Relaxed structures: F-43m ZnS(100) on Pnma SrCO3(101)

4 cells of ZnS(100) on 1 of SrCO3(101), with [010] along [010]; the film is strained by −4.3% and −4.9% in the plane and +5.5% along its normal. The learned potential PET-MAD placed the film on the substrate, for up to three pairs of terminations. DFT then relaxed up to 6 Å on each side of the interface, with the rest of the substrate held and the rest of the film rigid, and the same atoms of each slab alone.

The interface (16 C, 48 O, 28 S, 16 Sr and 28 Zn atoms), relaxed in r2SCAN+rVV10:
136
Lattice="5.1074 0 0 0 10.2787 0 0 0 51.2" pbc="T T F"
O 2.699 10.059 6.626
O 4.949 10.053 6.631
C 3.825 0.295 6.947
Sr 1.27 1.914 7.109
O 0.164 4.204 7.454
O 2.385 4.184 7.48
O 3.827 1.422 7.608
C 1.277 4.77 7.729
Sr 1.274 8.334 7.766
O 1.282 5.925 8.337
O 3.829 7.765 8.465
Sr 3.829 5.321 9.249
C 3.829 8.764 9.27
O 1.277 1.886 9.543
O 2.717 9.292 9.65
O 4.94 9.289 9.654
Sr 3.83 1.368 10.209
C 1.278 3.012 10.177
O 2.391 3.546 10.526
O 0.164 3.553 10.514
O 2.717 6.633 11.403
O 4.944 6.63 11.408
Sr 1.277 8.806 11.737
C 3.831 7.151 11.788
O 0.158 0.875 12.274
O 2.395 0.875 12.274
Sr 1.277 4.817 12.547
O 3.831 8.241 12.479
C 1.277 1.408 12.647
O 3.831 4.31 13.329
O 1.277 2.426 13.44
C 3.831 5.328 14.121
Sr 3.831 1.919 14.222
O 1.277 8.774 14.29
O 2.712 5.861 14.494
O 4.949 5.861 14.494
Sr 3.831 8.209 15.031
C 1.277 9.864 14.98
O 0.158 0.116 15.355
O 2.395 0.116 15.355
O 2.712 3.217 16.25
O 4.949 3.217 16.25
C 3.831 3.748 16.625
Sr 1.277 5.403 16.574
O 0.158 7.751 17.111
O 2.395 7.751 17.111
O 3.831 4.838 17.316
Sr 1.277 1.415 17.384
C 1.277 8.283 17.484
O 3.831 0.907 18.166
O 1.277 9.302 18.277
C 3.831 1.925 18.959
O 1.277 5.37 19.127
Sr 3.831 8.794 19.059
O 2.712 2.458 19.332
O 4.949 2.458 19.332
C 1.281 6.457 19.815
Sr 3.837 4.817 19.87
O 0.168 6.974 20.212
O 2.394 7 20.166
O 2.692 10.059 21.076
O 4.919 10.053 21.187
Sr 1.261 1.974 21.394
C 3.789 0.316 21.492
O 2.358 4.463 21.85
O 0.143 4.291 22.007
O 3.76 1.421 22.148
C 1.247 4.881 22.335
Sr 1.289 8.232 22.276
O 3.781 7.594 23.046
O 1.225 5.843 23.19
Sr 3.794 5.247 23.936
C 3.833 8.571 23.881
O 1.075 1.526 23.962
O 2.802 9.27 24.127
C 1.167 2.733 24.392
O 2.276 3.345 24.374
O 4.999 8.877 24.389
Sr 3.652 1.245 24.723
O 0.103 3.301 24.891
Zn 0.583 8.938 26.271
Zn 0.698 3.879 26.797
S 2.144 7.652 27.088
S 4.389 5.439 27.213
S 4.516 0.191 27.331
S 2.232 2.468 27.364
Zn 0.776 6.579 28.625
Zn 3.234 9.022 28.622
Zn 3.335 3.985 28.729
Zn 0.8 1.322 28.779
S 2.059 0.02 30.145
S 4.613 2.671 30.125
S 2.002 5.256 30.087
S 4.576 7.802 30.072
Zn 3.319 1.368 31.518
Zn 0.775 3.955 31.534
Zn 3.319 6.513 31.508
Zn 0.73 9.052 31.529
S 4.59 0.083 32.936
S 2.036 2.652 32.936
S 4.59 5.222 32.936
S 2.036 7.792 32.936
Zn 0.759 1.367 34.352
Zn 3.313 3.937 34.352
Zn 0.759 6.507 34.352
Zn 3.313 9.076 34.352
S 2.036 0.083 35.768
S 4.59 2.652 35.768
S 2.036 5.222 35.768
S 4.59 7.792 35.768
Zn 3.313 1.367 37.184
Zn 0.759 3.937 37.184
Zn 3.313 6.507 37.184
Zn 0.759 9.076 37.184
S 4.59 0.083 38.6
S 2.036 2.652 38.6
S 4.59 5.222 38.6
S 2.036 7.792 38.6
Zn 0.759 1.368 39.996
Zn 3.313 3.937 40.017
Zn 0.759 6.507 39.996
Zn 3.313 9.076 40.017
S 2.024 0.095 41.425
S 4.604 2.642 41.425
S 2.024 5.234 41.425
S 4.604 7.781 41.425
Zn 3.311 1.37 42.842
Zn 0.759 3.939 42.846
Zn 3.311 6.509 42.842
Zn 0.759 9.078 42.846
S 2.23 2.845 44.306
S 4.396 5.032 44.303
S 2.23 7.984 44.306
S 4.396 10.171 44.303
Zn 0.758 1.37 44.562
Zn 0.758 6.509 44.562

The strained slab of F-43m ZnS(100) alone (28 S and 28 Zn atoms), relaxed in r2SCAN+rVV10:
56
Lattice="5.1074 0 0 0 10.2787 0 0 0 30.72" pbc="T T F"
Zn 0.748 3.933 6.534
Zn 0.748 9.072 6.534
S 4.384 0.272 6.815
S 2.22 2.456 6.815
S 4.384 5.411 6.815
S 2.22 7.596 6.815
Zn 0.749 1.363 8.272
Zn 3.302 3.933 8.276
Zn 0.749 6.503 8.272
Zn 3.302 9.073 8.276
S 2.014 0.069 9.702
S 4.591 2.659 9.702
S 2.014 5.208 9.702
S 4.591 7.798 9.702
Zn 3.302 1.364 11.106
Zn 0.749 3.933 11.125
Zn 3.302 6.503 11.105
Zn 0.749 9.072 11.125
S 4.579 0.079 12.53
S 2.025 2.648 12.53
S 4.579 5.218 12.53
S 2.025 7.787 12.53
Zn 0.748 1.363 13.946
Zn 3.302 3.933 13.946
Zn 0.748 6.503 13.946
Zn 3.302 9.072 13.946
S 2.025 0.079 15.361
S 4.579 2.648 15.361
S 2.025 5.218 15.361
S 4.579 7.787 15.361
Zn 3.302 1.363 16.777
Zn 0.748 3.933 16.777
Zn 3.302 6.503 16.777
Zn 0.748 9.072 16.777
S 4.579 0.079 18.193
S 2.025 2.648 18.193
S 4.579 5.218 18.193
S 2.025 7.787 18.193
Zn 0.748 1.363 19.589
Zn 3.302 3.933 19.611
Zn 0.748 6.503 19.589
Zn 3.302 9.072 19.611
S 2.013 0.09 21.019
S 4.593 2.637 21.018
S 2.013 5.23 21.019
S 4.593 7.777 21.018
Zn 3.3 1.366 22.435
Zn 0.748 3.935 22.439
Zn 3.3 6.505 22.435
Zn 0.748 9.074 22.439
S 2.219 2.84 23.9
S 4.385 5.028 23.897
S 2.219 7.98 23.9
S 4.385 10.167 23.897
Zn 0.747 1.366 24.155
Zn 0.747 6.505 24.155

The interface (16 C, 48 O, 28 S, 16 Sr and 28 Zn atoms), relaxed in r2SCAN+rVV10:
136
Lattice="5.1074 0 0 0 10.2787 0 0 0 53.76" pbc="T T F"
O 2.699 10.059 6.996
O 4.949 10.053 7
C 3.825 0.295 7.317
Sr 1.27 1.914 7.478
O 0.164 4.204 7.824
O 2.385 4.184 7.849
O 3.827 1.422 7.978
C 1.277 4.77 8.098
Sr 1.274 8.334 8.135
O 1.282 5.925 8.707
O 3.829 7.765 8.835
Sr 3.829 5.321 9.618
C 3.829 8.764 9.64
O 1.277 1.886 9.913
O 2.717 9.292 10.02
O 4.94 9.289 10.024
C 1.278 3.012 10.546
Sr 3.83 1.368 10.578
O 2.391 3.546 10.896
O 0.164 3.553 10.883
O 2.717 6.633 11.772
O 4.944 6.63 11.777
Sr 1.277 8.806 12.106
C 3.831 7.151 12.158
O 0.158 0.875 12.644
O 2.395 0.875 12.644
O 3.831 8.241 12.848
Sr 1.277 4.817 12.916
C 1.277 1.408 13.017
O 3.831 4.31 13.698
O 1.277 2.426 13.809
C 3.831 5.328 14.491
Sr 3.831 1.919 14.591
O 1.277 8.774 14.659
O 2.712 5.861 14.864
O 4.949 5.861 14.864
C 1.277 9.864 15.35
Sr 3.831 8.209 15.401
O 0.158 0.116 15.725
O 2.395 0.116 15.725
O 2.712 3.217 16.62
O 4.949 3.217 16.62
Sr 1.277 5.403 16.944
C 3.831 3.748 16.995
O 0.158 7.751 17.481
O 2.395 7.751 17.481
O 3.831 4.838 17.686
Sr 1.277 1.415 17.753
C 1.277 8.283 17.854
O 3.831 0.907 18.535
O 1.277 9.302 18.646
C 3.831 1.925 19.328
Sr 3.831 8.794 19.428
O 1.277 5.37 19.496
O 2.712 2.458 19.701
O 4.949 2.458 19.701
Sr 3.825 4.81 20.231
C 1.275 6.45 20.198
O 0.161 6.975 20.575
O 2.39 6.973 20.579
O 2.711 10.124 21.382
O 4.937 10.056 21.513
C 3.817 0.336 21.812
Sr 1.28 1.994 21.766
O 0.144 4.342 22.315
O 2.381 4.338 22.34
O 3.819 1.436 22.497
C 1.258 4.826 22.738
Sr 1.29 8.227 22.668
O 3.821 7.632 23.48
O 1.252 5.767 23.619
C 3.863 8.777 24.1
O 2.801 9.479 24.209
O 1.091 2.374 24.321
Sr 3.809 5.324 24.301
O 4.985 9.229 24.533
Sr 4.037 1.244 24.961
C 1.406 3.117 25.306
O 2.624 3.394 25.578
O 0.433 3.587 26.063
S 1.969 6.572 26.59
S 1.809 0.508 26.831
Zn 1.197 4.691 27.526
Zn 2.814 1.657 28.409
Zn 3.075 6.92 28.41
Zn 0.906 9.744 28.497
S 1.924 3.428 29.45
S 4.667 5.757 29.459
S 4.482 0.711 29.666
S 2.022 8.37 29.845
Zn 3.297 4.612 30.914
Zn 0.678 2.137 30.954
Zn 0.614 7.02 31.05
Zn 3.268 9.746 31.178
S 1.915 0.804 32.432
S 4.498 3.326 32.419
S 2.004 5.822 32.433
S 4.553 8.402 32.475
Zn 3.244 2.016 33.853
Zn 0.691 4.586 33.853
Zn 3.244 7.155 33.853
Zn 0.691 9.725 33.853
S 4.521 0.731 35.269
S 1.968 3.301 35.269
S 4.521 5.87 35.269
S 1.968 8.44 35.269
Zn 0.691 2.016 36.685
Zn 3.244 4.586 36.685
Zn 0.691 7.155 36.685
Zn 3.244 9.725 36.685
S 1.968 0.731 38.101
S 4.521 3.301 38.101
S 1.968 5.87 38.101
S 4.521 8.44 38.101
Zn 3.244 2.016 39.517
Zn 0.691 4.586 39.517
Zn 3.244 7.155 39.517
Zn 0.691 9.725 39.517
S 4.522 0.731 40.919
S 1.968 3.301 40.942
S 4.522 5.871 40.919
S 1.968 8.44 40.942
Zn 0.675 2.002 42.346
Zn 3.256 4.603 42.346
Zn 0.675 7.142 42.346
Zn 3.256 9.742 42.346
S 1.97 0.736 43.772
S 4.521 3.303 43.766
S 1.97 5.875 43.772
S 4.521 8.443 43.766
Zn 2.962 2.306 45.132
Zn 0.977 4.306 45.126
Zn 2.962 7.446 45.132
Zn 0.977 9.446 45.126
S 1.963 3.305 46.769
S 1.963 8.444 46.769

The strained slab of F-43m ZnS(100) alone (28 S and 28 Zn atoms), relaxed in r2SCAN+rVV10:
56
Lattice="5.1074 0 0 0 10.2787 0 0 0 33.6" pbc="T T F"
S 1.96 0.741 6.698
S 1.959 5.88 6.699
Zn 2.954 1.723 8.353
Zn 0.982 4.877 8.351
Zn 2.953 6.862 8.354
Zn 0.983 10.017 8.35
S 4.521 0.731 9.722
S 1.967 3.302 9.716
S 4.52 5.87 9.722
S 1.966 8.441 9.716
Zn 0.674 2.034 11.142
Zn 3.257 4.571 11.144
Zn 0.674 7.173 11.142
Zn 3.257 9.71 11.143
S 1.966 0.732 12.545
S 1.965 5.872 12.545
S 4.52 3.302 12.566
S 4.52 8.441 12.565
Zn 3.242 2.018 13.968
Zn 0.689 4.587 13.968
Zn 3.242 7.157 13.968
Zn 0.689 9.726 13.968
S 4.519 0.733 15.384
S 1.966 3.302 15.384
S 4.519 5.872 15.384
S 1.966 8.442 15.384
Zn 0.689 2.018 16.8
Zn 3.242 4.587 16.8
Zn 0.689 7.157 16.8
Zn 3.242 9.726 16.8
S 1.966 0.733 18.216
S 4.519 3.302 18.216
S 1.966 5.872 18.216
S 4.519 8.442 18.216
Zn 3.242 2.018 19.632
Zn 0.689 4.587 19.632
Zn 3.242 7.157 19.632
Zn 0.689 9.726 19.632
S 4.52 0.733 21.034
S 4.52 5.872 21.034
S 1.966 3.302 21.057
S 1.966 8.442 21.057
Zn 0.673 2.004 22.461
Zn 3.254 4.604 22.461
Zn 0.673 7.143 22.461
Zn 3.254 9.743 22.461
S 1.968 0.737 23.886
S 4.519 3.305 23.881
S 1.968 5.876 23.886
S 4.519 8.444 23.881
Zn 2.959 2.308 25.247
Zn 0.975 4.308 25.241
Zn 2.959 7.447 25.247
Zn 0.975 9.447 25.241
S 1.961 3.306 26.884
S 1.961 8.446 26.884
